Relaxed structures: Fm-3m Fe3Si(110) on Pm-3m PaIr3(110)

1 cell of Fe3Si(110) on 1 of PaIr3(110), with [1-10] along [001]; the film is strained by +2.1% and +2.1% in the plane and −2.3% along its normal. The learned potential PET-MAD placed the film on the substrate, for up to three pairs of terminations. DFT then relaxed up to 6 Å on each side of the interface, with the rest of the substrate held and the rest of the film rigid, and the same atoms of each slab alone.

The interface (18 Fe, 15 Ir, 5 Pa and 6 Si atoms), relaxed in r2SCAN+rVV10:
44
Lattice="4.0493 0 0 0 5.7266 0 0 0 38.4" pbc="T T F"
Pa 4.043 2.854 6.95
Ir 4.046 5.715 7.027
Ir 2.022 1.473 8.229
Ir 2.02 4.236 8.227
Ir 4.048 2.858 9.765
Pa 4.044 5.719 9.752
Ir 2.024 1.43 11.213
Ir 2.025 4.291 11.215
Ir 0 0 12.661
Pa 0 2.863 12.661
Ir 2.025 1.432 14.093
Ir 2.025 4.295 14.093
Pa 0 0.002 15.54
Ir 0 2.864 15.54
Ir 2.024 1.456 16.962
Ir 2.024 4.277 16.951
Ir 0 0.013 18.324
Pa 0 2.877 18.501
Ir 2.024 4.39 19.713
Ir 2.024 1.308 19.761
Si 4.046 1.444 21.501
Fe 4.046 4.272 21.627
Fe 2.022 2.89 21.697
Fe 2.022 5.725 21.874
Fe 4.046 0.01 23.546
Fe 4.046 2.854 23.586
Fe 2.021 1.488 23.717
Si 2.021 4.242 23.736
Fe 2.021 0.008 25.607
Si 4.046 1.434 25.574
Fe 2.022 2.881 25.648
Fe 4.046 4.312 25.59
Fe 4.046 0.014 27.559
Fe 2.021 1.446 27.559
Fe 4.046 2.877 27.559
Si 2.021 4.309 27.559
Fe 2.021 0.014 29.496
Si 4.046 1.446 29.496
Fe 2.021 2.877 29.496
Fe 4.046 4.309 29.496
Fe 4.046 0.014 31.433
Fe 2.021 1.446 31.433
Fe 4.046 2.877 31.433
Si 2.021 4.309 31.433

The slab of Pm-3m PaIr3(110) alone (15 Ir and 5 Pa atoms), relaxed in r2SCAN+rVV10:
20
Lattice="4.0493 0 0 0 5.7266 0 0 0 25.92" pbc="T T F"
Pa 4.043 2.854 6.614
Ir 4.046 5.715 6.691
Ir 2.022 1.473 7.892
Ir 2.02 4.236 7.891
Ir 4.048 2.858 9.429
Pa 4.044 5.719 9.416
Ir 2.024 1.43 10.877
Ir 2.025 4.291 10.879
Ir 0 0 12.325
Pa 0 2.863 12.325
Ir 2.025 1.432 13.757
Ir 2.025 4.295 13.757
Pa 0 0 15.181
Ir 0 2.864 15.199
Ir 2.025 1.452 16.573
Ir 2.025 4.274 16.574
Ir 0 0.001 17.966
Pa 0 2.864 18.18
Ir 2.025 1.402 19.266
Ir 2.024 4.326 19.266

The strained slab of Fm-3m Fe3Si(110) alone (18 Fe and 6 Si atoms), relaxed in r2SCAN+rVV10:
24
Lattice="4.0493 0 0 0 5.7266 0 0 0 23.04" pbc="T T F"
Fe 2.033 0.038 6.509
Fe 2.033 2.852 6.51
Si 0.009 1.445 6.608
Fe 0.009 4.309 6.688
Fe 0.007 0.019 8.564
Fe 2.031 1.445 8.568
Fe 0.007 2.871 8.564
Si 2.031 4.309 8.562
Si 0.004 1.445 10.517
Fe 2.028 2.892 10.525
Fe 0.003 4.309 10.53
Fe 2.028 5.725 10.525
Fe 4.049 0.014 12.489
Fe 2.024 1.445 12.489
Fe 4.049 2.877 12.489
Si 2.024 4.309 12.489
Fe 2.024 0.014 14.425
Si 4.049 1.445 14.425
Fe 2.024 2.877 14.425
Fe 4.049 4.309 14.425
Fe 4.049 0.014 16.362
Fe 2.024 1.445 16.362
Fe 4.049 2.877 16.362
Si 2.024 4.309 16.362

The interface (18 Fe, 15 Ir, 5 Pa and 6 Si atoms), relaxed in r2SCAN+rVV10:
44
Lattice="4.0493 0 0 0 5.7266 0 0 0 38.4" pbc="T T F"
Ir 2.017 4.321 6.535
Pa 4.047 0.151 7.434
Ir 4.046 2.922 7.758
Ir 2.024 1.419 9.034
Ir 2.025 4.377 9.126
Ir 0 0.007 10.48
Pa 4.047 2.847 10.515
Ir 2.025 1.432 11.962
Ir 2.025 4.295 11.962
Pa 0 0 13.393
Ir 0 2.863 13.393
Ir 2.025 1.432 14.825
Ir 2.025 4.295 14.825
Ir 0 0.025 16.294
Pa 0 2.881 16.259
Ir 2.025 1.469 17.72
Ir 2.025 4.401 17.663
Ir 0.001 2.966 19.024
Pa 0.001 0.17 19.286
Ir 2.026 3.985 20.273
Fe 2.025 2.448 22.148
Fe 0.001 4.008 22.134
Fe 2.025 5.533 22.088
Si 0 1.136 22.248
Fe 0.001 2.608 24.099
Si 2.025 4.018 24.108
Fe 0.001 5.415 24.118
Fe 2.025 1.136 24.177
Si 0.001 1.154 26.059
Fe 2.026 2.598 26.079
Fe 0.001 4.011 26.086
Fe 2.026 5.424 26.09
Fe 2.026 1.149 28.035
Fe 0.001 2.58 28.035
Si 2.026 4.012 28.035
Fe 0.001 5.444 28.035
Si 0.001 1.149 29.972
Fe 2.026 2.58 29.972
Fe 0.001 4.012 29.972
Fe 2.026 5.444 29.972
Fe 2.026 1.149 31.909
Fe 0.001 2.58 31.909
Si 2.026 4.012 31.909
Fe 0.001 5.444 31.909

The slab of Pm-3m PaIr3(110) alone (15 Ir and 5 Pa atoms), relaxed in r2SCAN+rVV10:
20
Lattice="4.0493 0 0 0 5.7266 0 0 0 26.88" pbc="T T F"
Ir 2.017 4.321 6.577
Pa 4.047 0.151 7.475
Ir 4.046 2.922 7.8
Ir 2.024 1.419 9.075
Ir 2.025 4.377 9.168
Ir 0 0.007 10.521
Pa 4.047 2.847 10.556
Ir 2.025 1.432 12.003
Ir 2.025 4.295 12.003
Pa 0 0 13.435
Ir 0 2.863 13.435
Ir 2.025 1.432 14.867
Ir 2.025 4.295 14.867
Ir 0 0.011 16.339
Pa 0 2.86 16.292
Ir 2.025 4.345 17.685
Ir 2.025 1.425 17.76
Ir 0 2.906 19.028
Pa 0 0.103 19.333
Ir 2.025 4.242 20.285
